Relaxed structures: P63/mmc Mg(0001) on Fm-3m Co2FeSi(110)

10 cells of Mg(0001) on 4 of Co2FeSi(110), with [1-100] along [001]; the film is strained by +2.7% and +0.6% in the plane and −0.7% along its normal. The learned potential PET-MAD placed the film on the substrate, for up to three pairs of terminations. DFT then relaxed up to 6 Å on each side of the interface, with the rest of the substrate held and the rest of the film rigid, and the same atoms of each slab alone.

The interface (Co48Fe24Mg50Si24), relaxed in r2SCAN+rVV10:
146
Lattice="0 5.5873 0 -15.8032 0 0 0 0 35.84" pbc="T T F"
Si -13.828 0 6.674
Si -9.877 0 6.674
Si -5.926 0 6.674
Si -1.975 0 6.674
Co -11.852 1.397 6.674
Co -7.902 1.397 6.674
Co -3.951 1.397 6.674
Co 0 1.397 6.674
Fe -13.828 2.794 6.674
Fe -9.877 2.794 6.674
Fe -5.926 2.794 6.674
Fe -1.975 2.794 6.674
Co -11.852 4.19 6.674
Co -7.902 4.19 6.674
Co -3.951 4.19 6.674
Co 0 4.19 6.674
Fe -11.852 0 8.649
Fe -7.902 0 8.649
Fe -3.951 0 8.649
Fe 0 0 8.649
Co -13.828 1.397 8.649
Co -9.877 1.397 8.649
Co -5.926 1.397 8.649
Co -1.975 1.397 8.649
Si -11.852 2.794 8.649
Si -7.902 2.794 8.649
Si -3.951 2.794 8.649
Si 0 2.794 8.649
Co -13.828 4.19 8.649
Co -9.877 4.19 8.649
Co -5.926 4.19 8.649
Co -1.975 4.19 8.649
Si -13.828 0 10.625
Si -9.877 0 10.625
Si -5.926 0 10.625
Si -1.975 0 10.625
Co -11.852 1.397 10.625
Co -7.902 1.397 10.625
Co -3.951 1.397 10.625
Co 0 1.397 10.625
Fe -13.828 2.794 10.625
Fe -9.877 2.794 10.625
Fe -5.926 2.794 10.625
Fe -1.975 2.794 10.625
Co -11.852 4.19 10.625
Co -7.902 4.19 10.625
Co -3.951 4.19 10.625
Co 0 4.19 10.625
Fe -11.852 0.001 12.6
Fe -7.901 0.001 12.601
Fe -3.951 0 12.6
Fe 0 0.001 12.598
Co -13.827 1.386 12.579
Co -9.876 1.393 12.589
Co -5.927 1.393 12.589
Co -1.976 1.386 12.58
Si -11.852 2.794 12.602
Si -7.902 2.8 12.605
Si -3.95 2.794 12.602
Si 0 2.788 12.604
Co -13.829 4.194 12.587
Co -9.877 4.201 12.582
Co -5.926 4.2 12.581
Co -1.974 4.195 12.587
Co -11.861 1.387 14.548
Co -7.903 1.384 14.536
Co -3.943 1.387 14.546
Co -11.844 4.201 14.544
Co -3.96 4.201 14.547
Co -0.001 4.205 14.53
Si -13.827 0.014 14.598
Si -1.977 0.012 14.599
Co 0 1.378 14.564
Fe -13.829 2.766 14.562
Fe -9.876 2.819 14.568
Fe -5.928 2.821 14.567
Fe -1.974 2.769 14.563
Co -7.902 4.209 14.568
Si -9.879 5.575 14.601
Si -5.925 5.574 14.6
Co -9.907 1.418 16.406
Co -5.899 1.42 16.398
Co -13.802 4.167 16.392
Co -2.004 4.168 16.4
Co -13.862 1.401 16.529
Co -1.938 1.401 16.524
Si -7.902 2.738 16.494
Si -11.852 2.799 16.489
Si -3.951 2.793 16.489
Si 0 2.851 16.476
Co -9.84 4.187 16.53
Co -5.961 4.189 16.536
Fe -3.946 0 16.645
Fe -7.901 0.07 16.64
Fe 0.001 5.515 16.642
Fe -11.859 5.58 16.645
Mg -9.441 1.276 18.867
Mg -6.31 1.262 18.863
Mg -12.601 1.437 18.886
Mg -3.153 1.429 18.887
Mg -15.779 1.483 18.864
Mg -7.878 4.128 18.884
Mg -11.047 4.19 18.895
Mg -4.708 4.178 18.895
Mg -14.209 4.38 18.852
Mg -1.542 4.371 18.856
Mg -7.875 2.335 21.411
Mg -14.19 2.41 21.399
Mg -11.021 2.359 21.414
Mg -4.73 2.355 21.414
Mg -1.563 2.407 21.4
Mg -15.778 5.203 21.427
Mg -12.604 5.177 21.432
Mg -3.148 5.173 21.433
Mg -9.448 5.134 21.453
Mg -6.302 5.132 21.454
Mg -15.777 1.416 23.958
Mg -12.617 1.416 23.958
Mg -9.456 1.416 23.958
Mg -6.296 1.416 23.958
Mg -3.135 1.416 23.958
Mg -14.197 4.209 23.958
Mg -11.037 4.209 23.958
Mg -7.876 4.209 23.958
Mg -4.715 4.209 23.958
Mg -1.555 4.209 23.958
Mg -14.196 2.371 26.535
Mg -11.035 2.371 26.535
Mg -7.875 2.371 26.535
Mg -4.714 2.371 26.535
Mg -1.553 2.371 26.535
Mg -15.776 5.165 26.535
Mg -12.616 5.165 26.535
Mg -9.455 5.165 26.535
Mg -6.294 5.165 26.535
Mg -3.134 5.165 26.535
Mg -15.777 1.417 29.13
Mg -12.617 1.417 29.13
Mg -9.456 1.417 29.13
Mg -6.295 1.417 29.13
Mg -3.135 1.417 29.13
Mg -14.197 4.21 29.13
Mg -11.036 4.21 29.13
Mg -7.876 4.21 29.13
Mg -4.715 4.21 29.13
Mg -1.554 4.21 29.13

The strained slab of P63/mmc Mg(0001) alone (Mg50), relaxed in r2SCAN+rVV10:
50
Lattice="0 5.5873 0 -15.8032 0 0 0 0 24" pbc="T T F"
Mg -15.775 1.422 6.832
Mg -12.615 1.422 6.832
Mg -9.454 1.421 6.835
Mg -6.293 1.422 6.831
Mg -3.133 1.42 6.83
Mg -14.195 4.216 6.832
Mg -11.034 4.215 6.834
Mg -7.874 4.215 6.831
Mg -4.712 4.214 6.832
Mg -1.552 4.215 6.833
Mg -14.194 2.383 9.426
Mg -11.034 2.378 9.425
Mg -7.872 2.382 9.425
Mg -4.711 2.382 9.424
Mg -1.552 2.382 9.425
Mg -15.774 5.176 9.426
Mg -12.615 5.174 9.426
Mg -9.452 5.172 9.427
Mg -6.293 5.175 9.424
Mg -3.133 5.177 9.426
Mg -15.777 1.418 11.998
Mg -12.617 1.418 11.998
Mg -9.456 1.418 11.998
Mg -6.295 1.418 11.998
Mg -3.135 1.418 11.998
Mg -14.197 4.212 11.998
Mg -11.036 4.212 11.998
Mg -7.876 4.212 11.998
Mg -4.715 4.212 11.998
Mg -1.554 4.212 11.998
Mg -14.196 2.373 14.575
Mg -11.035 2.373 14.575
Mg -7.875 2.373 14.575
Mg -4.714 2.373 14.575
Mg -1.553 2.373 14.575
Mg -15.776 5.167 14.575
Mg -12.615 5.167 14.575
Mg -9.455 5.167 14.575
Mg -6.294 5.167 14.575
Mg -3.134 5.167 14.575
Mg -15.777 1.419 17.17
Mg -12.616 1.419 17.17
Mg -9.456 1.419 17.17
Mg -6.295 1.419 17.17
Mg -3.135 1.419 17.17
Mg -14.197 4.213 17.17
Mg -11.036 4.213 17.17
Mg -7.875 4.213 17.17
Mg -4.715 4.213 17.17
Mg -1.554 4.213 17.17
